Relaxed structures from a DFT study of an adlayer of C6H6 on Si-terminated tetragonal MoSi2(112)

They can include metastable forms and reference structures, such as a clean host or a free molecule. Learned potentials proposed many of the starting structures, and made any amorphous part.

A slab (C6H6Mo24Si60), relaxed in rev-vdW-DF2 with the first 48 atoms held:
96
Lattice="12.8556 0 0 -3.222 9.6417 0 0 0 27.5" pbc="T T F"
Si 3.178 3.18 6
Si 9.606 3.18 6
Si -0.039 6.394 6
Si 6.389 6.394 6
Si 3.172 9.608 6
Si 9.6 9.608 6
Si 5.609 2.397 6.673
Si 12.036 2.397 6.673
Si 2.392 5.611 6.673
Si 8.82 5.611 6.673
Si -0.825 8.825 6.673
Si 5.603 8.825 6.673
Mo 1.581 1.583 7.321
Mo 8.009 1.583 7.321
Mo 4.793 4.797 7.321
Mo 11.22 4.797 7.321
Mo 1.576 8.011 7.321
Mo 8.004 8.011 7.321
Si 3.982 0.769 7.968
Si 10.41 0.769 7.968
Si 0.765 3.983 7.968
Si 7.193 3.983 7.968
Si 3.977 7.197 7.968
Si 10.404 7.197 7.968
Si 3.196 3.199 8.641
Si 9.624 3.199 8.641
Si -0.02 6.413 8.641
Si 6.407 6.413 8.641
Si 3.191 9.627 8.641
Si 9.619 9.627 8.641
Mo 5.597 2.385 9.289
Mo 12.024 2.385 9.289
Mo 2.38 5.599 9.289
Mo 8.808 5.599 9.289
Mo -0.836 8.813 9.289
Mo 5.591 8.813 9.289
Si 1.57 1.571 9.937
Si 7.997 1.571 9.937
Si 4.781 4.785 9.937
Si 11.209 4.785 9.937
Si 1.564 7.999 9.937
Si 7.992 7.999 9.937
Si 4 0.787 10.609
Si 10.428 0.787 10.609
Si 0.784 4.001 10.609
Si 7.212 4.001 10.609
Si 3.995 7.215 10.609
Si 10.423 7.215 10.609
Mo 6.398 6.404 11.239
Mo 9.617 9.624 11.249
Mo 3.191 3.191 11.26
Mo 9.613 3.197 11.266
Mo -0.022 6.401 11.255
Mo 3.188 9.619 11.269
Si 5.611 2.402 11.843
Si 12.042 2.402 11.84
Si 2.383 5.628 11.846
Si -0.82 8.829 11.843
Si 8.831 5.607 11.858
Si 5.604 8.83 11.862
Si 1.578 1.577 12.737
Si 4.79 4.771 12.697
Si 8.037 1.567 12.751
Si 11.207 4.803 12.777
Si 1.576 8.003 12.753
Si 7.996 7.997 12.75
Mo 10.432 7.232 13.144
Mo 4.024 0.806 13.172
Mo 10.45 0.797 13.154
Mo 0.804 4.021 13.172
Mo 7.227 4.026 13.169
Mo 4.025 7.23 13.17
Si 6.356 6.34 13.811
Si 3.209 3.138 13.861
Si 9.598 3.217 13.874
Si -0.019 6.385 13.854
Si 3.237 9.563 13.871
Si 9.607 9.601 13.857
Si 5.84 2.292 14.301
Si -0.792 2.43 14.295
Si 2.623 5.505 14.308
Si -0.761 8.822 14.303
Si 8.752 5.821 14.477
Si 5.913 8.686 14.486
C 8.343 6.193 16.418
C 6.268 8.285 16.429
C 6.909 5.888 16.643
C 5.953 6.853 16.651
C 8.659 7.63 16.656
C 7.709 8.588 16.662
H 6.621 4.842 16.776
H 4.905 6.575 16.792
H 9.705 7.899 16.822
H 7.987 9.631 16.832
H 9.014 5.514 16.971
H 5.597 8.96 16.985

A slab (C6H6Mo24Si60), relaxed in rev-vdW-DF2 with the first 48 atoms held:
96
Lattice="12.8556 0 0 -3.222 9.6417 0 0 0 27.5" pbc="T T F"
Si 3.178 3.18 6
Si 9.606 3.18 6
Si -0.039 6.394 6
Si 6.389 6.394 6
Si 3.172 9.608 6
Si 9.6 9.608 6
Si 5.609 2.397 6.673
Si 12.036 2.397 6.673
Si 2.392 5.611 6.673
Si 8.82 5.611 6.673
Si -0.825 8.825 6.673
Si 5.603 8.825 6.673
Mo 1.581 1.583 7.321
Mo 8.009 1.583 7.321
Mo 4.793 4.797 7.321
Mo 11.22 4.797 7.321
Mo 1.576 8.011 7.321
Mo 8.004 8.011 7.321
Si 3.982 0.769 7.968
Si 10.41 0.769 7.968
Si 0.765 3.983 7.968
Si 7.193 3.983 7.968
Si 3.977 7.197 7.968
Si 10.404 7.197 7.968
Si 3.196 3.199 8.641
Si 9.624 3.199 8.641
Si -0.02 6.413 8.641
Si 6.407 6.413 8.641
Si 3.191 9.627 8.641
Si 9.619 9.627 8.641
Mo 5.597 2.385 9.289
Mo 12.024 2.385 9.289
Mo 2.38 5.599 9.289
Mo 8.808 5.599 9.289
Mo -0.836 8.813 9.289
Mo 5.591 8.813 9.289
Si 1.57 1.571 9.937
Si 7.997 1.571 9.937
Si 4.781 4.785 9.937
Si 11.209 4.785 9.937
Si 1.564 7.999 9.937
Si 7.992 7.999 9.937
Si 4 0.787 10.609
Si 10.428 0.787 10.609
Si 0.784 4.001 10.609
Si 7.212 4.001 10.609
Si 3.995 7.215 10.609
Si 10.423 7.215 10.609
Mo 3.189 3.19 11.264
Mo 9.616 3.19 11.261
Mo -0.028 6.404 11.263
Mo 6.4 6.401 11.259
Mo 3.182 9.618 11.263
Mo 9.612 9.616 11.262
Si 12.038 2.404 11.85
Si 2.389 5.619 11.844
Si 5.603 8.836 11.829
Si 5.61 2.402 11.856
Si 8.82 5.615 11.854
Si -0.825 8.83 11.853
Si 1.59 1.57 12.733
Si 8.017 1.572 12.733
Si 4.805 4.785 12.726
Si 11.228 4.784 12.733
Si 1.585 8.001 12.733
Si 8.016 7.997 12.732
Mo 4.025 0.808 13.17
Mo 10.453 0.807 13.165
Mo 0.806 4.021 13.168
Mo 7.236 4.021 13.171
Mo -2.41 7.236 13.169
Mo 4.021 7.237 13.164
Si 3.221 3.149 13.862
Si 9.649 3.152 13.858
Si 0.003 6.368 13.86
Si 6.43 6.362 13.855
Si 3.217 9.58 13.863
Si 9.642 9.582 13.86
Si -0.617 2.309 14.329
Si 5.814 2.307 14.343
Si 2.609 5.516 14.307
Si 9.027 5.52 14.336
Si -0.622 8.738 14.335
Si 5.818 8.723 14.291
H 7.669 7.976 17.053
H 9.149 0.108 17.232
H 7.015 5.575 17.183
C 6.62 7.699 17.183
C 6.253 6.353 17.254
C 5.638 8.697 17.266
H 4.623 4.951 17.448
C 4.909 6.004 17.407
C 4.293 8.344 17.439
C 3.932 6.999 17.503
H 3.53 9.122 17.509
H 2.882 6.723 17.621

A slab (C6H6Mo24Si60), relaxed in rev-vdW-DF2 with the first 48 atoms held:
96
Lattice="12.8556 0 0 -3.222 9.6417 0 0 0 27.5" pbc="T T F"
Si 3.178 3.18 6
Si 9.606 3.18 6
Si -0.039 6.394 6
Si 6.389 6.394 6
Si 3.172 9.608 6
Si 9.6 9.608 6
Si 5.609 2.397 6.673
Si 12.036 2.397 6.673
Si 2.392 5.611 6.673
Si 8.82 5.611 6.673
Si -0.825 8.825 6.673
Si 5.603 8.825 6.673
Mo 1.581 1.583 7.321
Mo 8.009 1.583 7.321
Mo 4.793 4.797 7.321
Mo 11.22 4.797 7.321
Mo 1.576 8.011 7.321
Mo 8.004 8.011 7.321
Si 3.982 0.769 7.968
Si 10.41 0.769 7.968
Si 0.765 3.983 7.968
Si 7.193 3.983 7.968
Si 3.977 7.197 7.968
Si 10.404 7.197 7.968
Si 3.196 3.199 8.641
Si 9.624 3.199 8.641
Si -0.02 6.413 8.641
Si 6.407 6.413 8.641
Si 3.191 9.627 8.641
Si 9.619 9.627 8.641
Mo 5.597 2.385 9.289
Mo 12.024 2.385 9.289
Mo 2.38 5.599 9.289
Mo 8.808 5.599 9.289
Mo -0.836 8.813 9.289
Mo 5.591 8.813 9.289
Si 1.57 1.571 9.937
Si 7.997 1.571 9.937
Si 4.781 4.785 9.937
Si 11.209 4.785 9.937
Si 1.564 7.999 9.937
Si 7.992 7.999 9.937
Si 4 0.787 10.609
Si 10.428 0.787 10.609
Si 0.784 4.001 10.609
Si 7.212 4.001 10.609
Si 3.995 7.215 10.609
Si 10.423 7.215 10.609
Mo 6.422 6.398 11.246
Mo 3.189 3.19 11.272
Mo 9.617 3.19 11.261
Mo -0.03 6.403 11.271
Mo 3.177 9.637 11.253
Mo 9.616 9.618 11.259
Si 5.606 2.406 11.846
Si 8.815 5.617 11.846
Si -0.826 8.832 11.847
Si 12.033 2.4 11.856
Si 2.388 5.613 11.857
Si 5.621 8.826 11.877
Si 1.589 1.573 12.733
Si 8.024 1.566 12.718
Si 4.789 4.797 12.749
Si 11.228 4.783 12.738
Si 1.593 7.992 12.739
Si 7.999 8.007 12.749
Mo 4.012 7.224 13.054
Mo 4.024 0.813 13.181
Mo 10.436 0.788 13.185
Mo 0.807 4.021 13.191
Mo 7.23 4.014 13.173
Mo -2.413 7.23 13.171
Si 6.36 6.386 13.848
Si 9.639 3.138 13.862
Si 3.197 3.18 13.866
Si 0.022 6.355 13.876
Si 3.22 9.524 13.854
Si 9.625 9.572 13.856
Si -0.641 2.311 14.317
Si 5.806 2.297 14.306
Si 8.992 5.526 14.308
Si -0.625 8.732 14.311
Si 2.701 5.575 14.461
Si 5.636 8.715 14.522
C 3.108 6.035 16.396
C 5.144 8.195 16.451
C 4.556 5.768 16.597
C 5.485 6.756 16.622
C 2.762 7.46 16.643
H 4.873 4.729 16.726
C 3.692 8.443 16.669
H 6.53 6.5 16.821
H 1.71 7.709 16.806
H 3.38 9.468 16.891
H 2.469 5.339 16.966
H 5.776 8.847 17.074

A slab (C6H6Mo24Si60), relaxed in rev-vdW-DF2 with the first 48 atoms held:
96
Lattice="12.8556 0 0 -3.222 9.6417 0 0 0 27.5" pbc="T T F"
Si 3.178 3.18 6
Si 9.606 3.18 6
Si -0.039 6.394 6
Si 6.389 6.394 6
Si 3.172 9.608 6
Si 9.6 9.608 6
Si 5.609 2.397 6.673
Si 12.036 2.397 6.673
Si 2.392 5.611 6.673
Si 8.82 5.611 6.673
Si -0.825 8.825 6.673
Si 5.603 8.825 6.673
Mo 1.581 1.583 7.321
Mo 8.009 1.583 7.321
Mo 4.793 4.797 7.321
Mo 11.22 4.797 7.321
Mo 1.576 8.011 7.321
Mo 8.004 8.011 7.321
Si 3.982 0.769 7.968
Si 10.41 0.769 7.968
Si 0.765 3.983 7.968
Si 7.193 3.983 7.968
Si 3.977 7.197 7.968
Si 10.404 7.197 7.968
Si 3.196 3.199 8.641
Si 9.624 3.199 8.641
Si -0.02 6.413 8.641
Si 6.407 6.413 8.641
Si 3.191 9.627 8.641
Si 9.619 9.627 8.641
Mo 5.597 2.385 9.289
Mo 12.024 2.385 9.289
Mo 2.38 5.599 9.289
Mo 8.808 5.599 9.289
Mo -0.836 8.813 9.289
Mo 5.591 8.813 9.289
Si 1.57 1.571 9.937
Si 7.997 1.571 9.937
Si 4.781 4.785 9.937
Si 11.209 4.785 9.937
Si 1.564 7.999 9.937
Si 7.992 7.999 9.937
Si 4 0.787 10.609
Si 10.428 0.787 10.609
Si 0.784 4.001 10.609
Si 7.212 4.001 10.609
Si 3.995 7.215 10.609
Si 10.423 7.215 10.609
Mo 3.189 3.188 11.262
Mo 9.616 3.19 11.262
Mo -0.029 6.404 11.264
Mo 6.4 6.402 11.262
Mo 3.182 9.618 11.261
Mo 9.612 9.617 11.263
Si 12.035 2.404 11.848
Si 2.39 5.622 11.83
Si 5.606 8.832 11.85
Si 5.608 2.402 11.852
Si 8.819 5.617 11.853
Si -0.824 8.83 11.856
Si 1.592 1.571 12.728
Si 8.018 1.57 12.729
Si 4.807 4.782 12.73
Si 11.229 4.787 12.731
Si 1.584 8 12.733
Si 8.013 7.998 12.734
Mo 4.026 0.807 13.171
Mo 10.45 0.807 13.167
Mo 0.809 4.022 13.162
Mo 7.235 4.022 13.169
Mo -2.408 7.236 13.17
Mo 4.021 7.236 13.164
Si 3.221 3.142 13.861
Si 9.647 3.154 13.859
Si 0.006 6.365 13.863
Si 6.431 6.368 13.86
Si 3.218 9.576 13.858
Si 9.643 9.582 13.861
Si -0.615 2.312 14.318
Si 5.824 2.298 14.329
Si 2.623 5.5 14.287
Si 9.026 5.523 14.334
Si -0.618 8.734 14.341
Si 5.807 8.736 14.331
H 4.799 3.471 17.21
H 4.132 5.868 17.2
H 3.053 1.696 17.32
C 2.764 2.748 17.335
C 3.743 3.742 17.268
C 3.369 5.089 17.259
C 2.014 5.441 17.331
H 1.724 6.494 17.328
C 1.413 3.101 17.409
C 1.038 4.445 17.411
H 0.65 2.321 17.458
H -0.018 4.718 17.452

A slab (C6H6Mo24Si60), relaxed in rev-vdW-DF2 with the first 48 atoms held:
96
Lattice="12.8556 0 0 -3.222 9.6417 0 0 0 27.5" pbc="T T F"
Si 3.178 3.18 6
Si 9.606 3.18 6
Si -0.039 6.394 6
Si 6.389 6.394 6
Si 3.172 9.608 6
Si 9.6 9.608 6
Si 5.609 2.397 6.673
Si 12.036 2.397 6.673
Si 2.392 5.611 6.673
Si 8.82 5.611 6.673
Si -0.825 8.825 6.673
Si 5.603 8.825 6.673
Mo 1.581 1.583 7.321
Mo 8.009 1.583 7.321
Mo 4.793 4.797 7.321
Mo 11.22 4.797 7.321
Mo 1.576 8.011 7.321
Mo 8.004 8.011 7.321
Si 3.982 0.769 7.968
Si 10.41 0.769 7.968
Si 0.765 3.983 7.968
Si 7.193 3.983 7.968
Si 3.977 7.197 7.968
Si 10.404 7.197 7.968
Si 3.196 3.199 8.641
Si 9.624 3.199 8.641
Si -0.02 6.413 8.641
Si 6.407 6.413 8.641
Si 3.191 9.627 8.641
Si 9.619 9.627 8.641
Mo 5.597 2.385 9.289
Mo 12.024 2.385 9.289
Mo 2.38 5.599 9.289
Mo 8.808 5.599 9.289
Mo -0.836 8.813 9.289
Mo 5.591 8.813 9.289
Si 1.57 1.571 9.937
Si 7.997 1.571 9.937
Si 4.781 4.785 9.937
Si 11.209 4.785 9.937
Si 1.564 7.999 9.937
Si 7.992 7.999 9.937
Si 4 0.787 10.609
Si 10.428 0.787 10.609
Si 0.784 4.001 10.609
Si 7.212 4.001 10.609
Si 3.995 7.215 10.609
Si 10.423 7.215 10.609
Mo 3.19 3.187 11.262
Mo 9.615 3.189 11.263
Mo -0.029 6.405 11.261
Mo 6.4 6.403 11.262
Mo 3.183 9.617 11.262
Mo 9.612 9.616 11.267
Si 12.031 2.41 11.827
Si 2.395 5.621 11.845
Si 5.608 2.402 11.854
Si 8.821 5.615 11.855
Si -0.823 8.828 11.857
Si 5.6 8.832 11.85
Si 1.6 1.569 12.724
Si 8.017 1.57 12.73
Si 4.804 4.783 12.729
Si 11.228 4.783 12.741
Si 1.585 7.999 12.73
Si 8.013 7.995 12.723
Mo 4.023 0.808 13.171
Mo 10.451 0.808 13.169
Mo 0.81 4.022 13.158
Mo 7.235 4.023 13.169
Mo -2.408 7.234 13.174
Mo 4.02 7.237 13.172
Si 3.218 3.15 13.861
Si 9.647 3.147 13.86
Si 0.007 6.359 13.858
Si 6.434 6.362 13.859
Si 3.216 9.578 13.859
Si 9.637 9.566 13.86
Si -0.57 2.283 14.286
Si 5.828 2.299 14.336
Si 2.602 5.513 14.314
Si 9.03 5.515 14.339
Si -0.603 8.722 14.342
Si 5.834 8.723 14.325
H 11.196 1.478 17.003
H 0.734 0.781 17.091
C 0.472 1.84 17.149
C 11.981 2.234 17.08
H 10.593 3.896 17.132
C 11.641 3.592 17.175
H 2.521 2.499 17.315
C 1.473 2.803 17.277
C 1.13 4.156 17.345
C -0.211 4.551 17.299
H 1.914 4.91 17.442
H -0.471 5.61 17.354

A slab (C12H12Mo24Si60), relaxed in rev-vdW-DF2 with the first 48 atoms held:
108
Lattice="12.8556 0 0 -3.222 9.6417 0 0 0 27.5" pbc="T T F"
Si 3.178 3.18 6
Si 9.606 3.18 6
Si -0.039 6.394 6
Si 6.389 6.394 6
Si 3.172 9.608 6
Si 9.6 9.608 6
Si 5.609 2.397 6.673
Si 12.036 2.397 6.673
Si 2.392 5.611 6.673
Si 8.82 5.611 6.673
Si -0.825 8.825 6.673
Si 5.603 8.825 6.673
Mo 1.581 1.583 7.321
Mo 8.009 1.583 7.321
Mo 4.793 4.797 7.321
Mo 11.22 4.797 7.321
Mo 1.576 8.011 7.321
Mo 8.004 8.011 7.321
Si 3.982 0.769 7.968
Si 10.41 0.769 7.968
Si 0.765 3.983 7.968
Si 7.193 3.983 7.968
Si 3.977 7.197 7.968
Si 10.404 7.197 7.968
Si 3.196 3.199 8.641
Si 9.624 3.199 8.641
Si -0.02 6.413 8.641
Si 6.407 6.413 8.641
Si 3.191 9.627 8.641
Si 9.619 9.627 8.641
Mo 5.597 2.385 9.289
Mo 12.024 2.385 9.289
Mo 2.38 5.599 9.289
Mo 8.808 5.599 9.289
Mo -0.836 8.813 9.289
Mo 5.591 8.813 9.289
Si 1.57 1.571 9.937
Si 7.997 1.571 9.937
Si 4.781 4.785 9.937
Si 11.209 4.785 9.937
Si 1.564 7.999 9.937
Si 7.992 7.999 9.937
Si 4 0.787 10.609
Si 10.428 0.787 10.609
Si 0.784 4.001 10.609
Si 7.212 4.001 10.609
Si 3.995 7.215 10.609
Si 10.423 7.215 10.609
Mo 3.188 9.617 11.234
Mo 9.616 9.617 11.234
Mo 3.198 3.204 11.259
Mo 9.626 3.204 11.259
Mo -0.029 6.411 11.265
Mo 6.399 6.411 11.265
Si 2.405 5.614 11.845
Si 8.833 5.613 11.845
Si 5.603 2.407 11.867
Si 12.03 2.407 11.867
Si -0.82 8.822 11.87
Si 5.608 8.822 11.87
Si 1.547 8.008 12.722
Si 7.975 8.008 12.722
Si 1.561 1.577 12.753
Si 7.989 1.577 12.753
Si 4.805 4.788 12.767
Si 11.233 4.788 12.767
Mo 4.01 0.798 13.127
Mo 10.438 0.798 13.127
Mo 0.803 4.006 13.151
Mo 7.231 4.006 13.151
Mo -2.42 7.242 13.172
Mo 4.008 7.242 13.172
Si 3.099 9.568 13.813
Si 9.527 9.568 13.813
Si 3.2 3.153 13.869
Si 9.628 3.153 13.869
Si -0.069 6.423 13.874
Si 6.359 6.423 13.874
Si 2.396 5.675 14.29
Si 8.824 5.675 14.29
Si -0.651 2.319 14.47
Si 5.776 2.319 14.47
Si -0.955 9.141 14.49
Si 5.472 9.141 14.49
C -0.295 1.902 16.42
C 6.133 1.902 16.42
C -1.38 9.51 16.439
C 5.048 9.51 16.439
C 5.862 0.46 16.639
C 12.29 0.46 16.639
C 2.11 1.315 16.67
C 8.538 1.315 16.67
C 1.132 2.245 16.665
C 7.56 2.245 16.665
C -2.804 9.166 16.653
C 3.624 9.166 16.653
H 4.825 0.142 16.764
H 11.252 0.142 16.763
H 3.143 1.626 16.84
H 9.57 1.626 16.84
H 1.381 3.297 16.824
H 7.809 3.297 16.824
H 3.364 8.112 16.785
H 9.792 8.112 16.784
H 5.44 2.558 16.975
H 11.868 2.558 16.975
H -0.697 8.851 17.001
H 5.731 8.852 17.001

A slab (C12H12Mo24Si60), relaxed in rev-vdW-DF2 with the first 48 atoms held:
108
Lattice="12.8556 0 0 -3.222 9.6417 0 0 0 27.5" pbc="T T F"
Si 3.178 3.18 6
Si 9.606 3.18 6
Si -0.039 6.394 6
Si 6.389 6.394 6
Si 3.172 9.608 6
Si 9.6 9.608 6
Si 5.609 2.397 6.673
Si 12.036 2.397 6.673
Si 2.392 5.611 6.673
Si 8.82 5.611 6.673
Si -0.825 8.825 6.673
Si 5.603 8.825 6.673
Mo 1.581 1.583 7.321
Mo 8.009 1.583 7.321
Mo 4.793 4.797 7.321
Mo 11.22 4.797 7.321
Mo 1.576 8.011 7.321
Mo 8.004 8.011 7.321
Si 3.982 0.769 7.968
Si 10.41 0.769 7.968
Si 0.765 3.983 7.968
Si 7.193 3.983 7.968
Si 3.977 7.197 7.968
Si 10.404 7.197 7.968
Si 3.196 3.199 8.641
Si 9.624 3.199 8.641
Si -0.02 6.413 8.641
Si 6.407 6.413 8.641
Si 3.191 9.627 8.641
Si 9.619 9.627 8.641
Mo 5.597 2.385 9.289
Mo 12.024 2.385 9.289
Mo 2.38 5.599 9.289
Mo 8.808 5.599 9.289
Mo -0.836 8.813 9.289
Mo 5.591 8.813 9.289
Si 1.57 1.571 9.937
Si 7.997 1.571 9.937
Si 4.781 4.785 9.937
Si 11.209 4.785 9.937
Si 1.564 7.999 9.937
Si 7.992 7.999 9.937
Si 4 0.787 10.609
Si 10.428 0.787 10.609
Si 0.784 4.001 10.609
Si 7.212 4.001 10.609
Si 3.995 7.215 10.609
Si 10.423 7.215 10.609
Mo 6.395 6.425 11.247
Mo 9.609 9.623 11.238
Mo 3.193 3.201 11.258
Mo 9.639 3.185 11.252
Mo -0.025 6.413 11.269
Mo 3.19 9.616 11.267
Si 2.405 5.606 11.842
Si 5.602 8.835 11.845
Si 5.607 2.395 11.858
Si 12.028 2.405 11.866
Si 8.839 5.614 11.883
Si -0.825 8.819 11.882
Si 1.563 8.028 12.745
Si 7.997 7.989 12.693
Si 1.566 1.567 12.75
Si 7.989 1.593 12.775
Si 4.797 4.789 12.752
Si 11.227 4.791 12.767
Mo 4.005 0.805 13.149
Mo 7.224 4.011 13.054
Mo 10.449 0.796 13.174
Mo 0.803 4.007 13.162
Mo 4.014 7.236 13.186
Mo 10.417 7.224 13.165
Si 9.589 3.179 13.85
Si 6.413 6.335 13.847
Si 9.55 9.54 13.816
Si 6.358 0.009 13.87
Si 3.18 3.167 13.866
Si -0.101 6.436 13.876
Si 2.313 5.74 14.283
Si 5.679 8.842 14.301
Si 5.629 2.587 14.437
Si -0.568 2.273 14.482
Si 8.79 5.555 14.526
Si -0.937 9.087 14.497
C -0.21 1.879 16.431
C 6.08 3.025 16.375
C -1.352 9.437 16.443
C 8.23 5.068 16.454
C 7.506 2.681 16.619
C 5.806 4.468 16.592
C 6.79 5.401 16.628
C 12.333 0.447 16.662
C 2.178 1.233 16.68
C 1.227 2.189 16.673
C 8.484 3.616 16.662
H 4.765 4.779 16.72
C -2.785 9.129 16.666
H 11.284 0.165 16.791
H 3.223 1.506 16.849
H 7.759 1.627 16.763
H 1.5 3.235 16.832
H 6.528 6.444 16.831
H 9.787 8.081 16.801
H 5.392 2.378 16.947
H 9.51 3.306 16.882
H 11.97 2.556 16.981
H -0.677 8.762 16.994
H 8.878 5.695 17.088

A slab (C12H12Mo24Si60), relaxed in rev-vdW-DF2 with the first 48 atoms held:
108
Lattice="12.8556 0 0 -3.222 9.6417 0 0 0 27.5" pbc="T T F"
Si 3.178 3.18 6
Si 9.606 3.18 6
Si -0.039 6.394 6
Si 6.389 6.394 6
Si 3.172 9.608 6
Si 9.6 9.608 6
Si 5.609 2.397 6.673
Si 12.036 2.397 6.673
Si 2.392 5.611 6.673
Si 8.82 5.611 6.673
Si -0.825 8.825 6.673
Si 5.603 8.825 6.673
Mo 1.581 1.583 7.321
Mo 8.009 1.583 7.321
Mo 4.793 4.797 7.321
Mo 11.22 4.797 7.321
Mo 1.576 8.011 7.321
Mo 8.004 8.011 7.321
Si 3.982 0.769 7.968
Si 10.41 0.769 7.968
Si 0.765 3.983 7.968
Si 7.193 3.983 7.968
Si 3.977 7.197 7.968
Si 10.404 7.197 7.968
Si 3.196 3.199 8.641
Si 9.624 3.199 8.641
Si -0.02 6.413 8.641
Si 6.407 6.413 8.641
Si 3.191 9.627 8.641
Si 9.619 9.627 8.641
Mo 5.597 2.385 9.289
Mo 12.024 2.385 9.289
Mo 2.38 5.599 9.289
Mo 8.808 5.599 9.289
Mo -0.836 8.813 9.289
Mo 5.591 8.813 9.289
Si 1.57 1.571 9.937
Si 7.997 1.571 9.937
Si 4.781 4.785 9.937
Si 11.209 4.785 9.937
Si 1.564 7.999 9.937
Si 7.992 7.999 9.937
Si 4 0.787 10.609
Si 10.428 0.787 10.609
Si 0.784 4.001 10.609
Si 7.212 4.001 10.609
Si 3.995 7.215 10.609
Si 10.423 7.215 10.609
Mo 3.182 9.617 11.238
Mo 3.193 3.192 11.27
Mo 9.621 3.197 11.251
Mo -0.025 6.404 11.262
Mo 6.396 6.41 11.267
Mo 9.616 9.615 11.256
Si 12.035 2.406 11.838
Si 2.395 5.615 11.845
Si 8.825 5.616 11.843
Si -0.833 8.839 11.839
Si 5.61 2.403 11.862
Si 5.615 8.82 11.858
Si 1.583 1.574 12.747
Si 11.217 4.79 12.742
Si 1.575 7.984 12.697
Si 8.001 1.571 12.75
Si 4.819 4.781 12.751
Si 7.99 8.016 12.774
Mo 10.436 0.803 13.143
Mo 4.029 0.801 13.163
Mo 0.808 4.019 13.17
Mo 7.231 4.009 13.156
Mo -2.413 7.235 13.172
Mo 4.01 7.239 13.171
Si 3.138 9.556 13.807
Si 3.239 3.133 13.874
Si 9.617 3.168 13.861
Si -0.009 6.352 13.866
Si 6.383 6.429 13.877
Si 9.619 9.587 13.859
Si -0.707 2.35 14.292
Si 2.617 5.508 14.305
Si 8.854 5.636 14.299
Si -0.606 8.732 14.296
Si 5.9 2.26 14.485
Si 5.532 9.042 14.477
C 6.242 1.851 16.431
C 5.111 9.412 16.418
C 5.939 0.414 16.649
C 3.679 9.098 16.643
C 8.636 1.21 16.653
C 7.681 2.161 16.665
H 4.894 0.123 16.777
H 9.681 1.491 16.796
H 7.955 3.207 16.824
H 3.398 8.05 16.768
H 5.568 2.522 16.989
H 5.783 8.737 16.975
H 3.055 1.554 17.231
H 1.162 3.16 17.324
C 2.035 1.185 17.355
C 0.973 2.088 17.407
H -0.598 8.746 17.428
C -1.431 9.454 17.449
C 12.276 0.245 17.643
C -0.335 1.618 17.558
H 11.694 2.329 17.62
H 9.925 7.909 17.642
C -2.74 8.983 17.585
H 8.033 9.519 17.758

A slab (C12H12Mo24Si60), relaxed in rev-vdW-DF2 with the first 48 atoms held:
108
Lattice="12.8556 0 0 -3.222 9.6417 0 0 0 27.5" pbc="T T F"
Si 3.178 3.18 6
Si 9.606 3.18 6
Si -0.039 6.394 6
Si 6.389 6.394 6
Si 3.172 9.608 6
Si 9.6 9.608 6
Si 5.609 2.397 6.673
Si 12.036 2.397 6.673
Si 2.392 5.611 6.673
Si 8.82 5.611 6.673
Si -0.825 8.825 6.673
Si 5.603 8.825 6.673
Mo 1.581 1.583 7.321
Mo 8.009 1.583 7.321
Mo 4.793 4.797 7.321
Mo 11.22 4.797 7.321
Mo 1.576 8.011 7.321
Mo 8.004 8.011 7.321
Si 3.982 0.769 7.968
Si 10.41 0.769 7.968
Si 0.765 3.983 7.968
Si 7.193 3.983 7.968
Si 3.977 7.197 7.968
Si 10.404 7.197 7.968
Si 3.196 3.199 8.641
Si 9.624 3.199 8.641
Si -0.02 6.413 8.641
Si 6.407 6.413 8.641
Si 3.191 9.627 8.641
Si 9.619 9.627 8.641
Mo 5.597 2.385 9.289
Mo 12.024 2.385 9.289
Mo 2.38 5.599 9.289
Mo 8.808 5.599 9.289
Mo -0.836 8.813 9.289
Mo 5.591 8.813 9.289
Si 1.57 1.571 9.937
Si 7.997 1.571 9.937
Si 4.781 4.785 9.937
Si 11.209 4.785 9.937
Si 1.564 7.999 9.937
Si 7.992 7.999 9.937
Si 4 0.787 10.609
Si 10.428 0.787 10.609
Si 0.784 4.001 10.609
Si 7.212 4.001 10.609
Si 3.995 7.215 10.609
Si 10.423 7.215 10.609
Mo 3.188 3.191 11.262
Mo 9.617 3.189 11.263
Mo -0.027 6.402 11.269
Mo 6.401 6.403 11.264
Mo 3.184 9.616 11.265
Mo 9.609 9.616 11.264
Si 5.611 2.406 11.849
Si 8.817 5.615 11.847
Si -0.83 8.839 11.826
Si 5.597 8.835 11.842
Si 12.04 2.401 11.855
Si 2.393 5.613 11.861
Si 1.589 1.568 12.745
Si 8.019 1.568 12.732
Si 4.801 4.784 12.726
Si 11.232 4.779 12.721
Si 1.595 7.996 12.721
Si 8.02 7.996 12.718
Mo 4.026 0.81 13.16
Mo 10.455 0.81 13.167
Mo 0.809 4.02 13.176
Mo 7.237 4.022 13.171
Mo -2.409 7.237 13.168
Mo 4.017 7.235 13.165
Si 3.225 3.146 13.861
Si 9.65 3.143 13.863
Si -0.002 6.35 13.864
Si 6.429 6.347 13.862
Si 3.213 9.572 13.869
Si 9.641 9.572 13.864
Si -0.604 2.297 14.341
Si 5.829 2.294 14.324
Si 9.06 5.506 14.318
Si -0.571 8.708 14.28
Si 5.867 8.694 14.304
Si 2.62 5.51 14.35
H -1.578 7.797 17.021
H 0.774 0.492 17.073
H 5.098 5.005 17.102
C -0.884 8.635 17.114
C 1.848 0.307 17.16
H 4.145 7.297 17.212
H 0.872 7.37 17.201
C 0.494 8.395 17.231
C 2.733 1.376 17.286
H 2.355 2.4 17.299
C 5.755 5.862 17.273
C 5.221 7.15 17.333
C 4.107 1.134 17.381
H 7.548 4.662 17.353
C 7.131 5.67 17.409
H 2.45 9.286 17.436
C 1.376 9.467 17.361
H 4.802 1.972 17.475
C 6.066 8.25 17.511
C 7.976 6.768 17.594
C 7.445 8.057 17.64
H 5.65 9.259 17.558
H 9.052 6.615 17.698
H 8.104 8.918 17.773
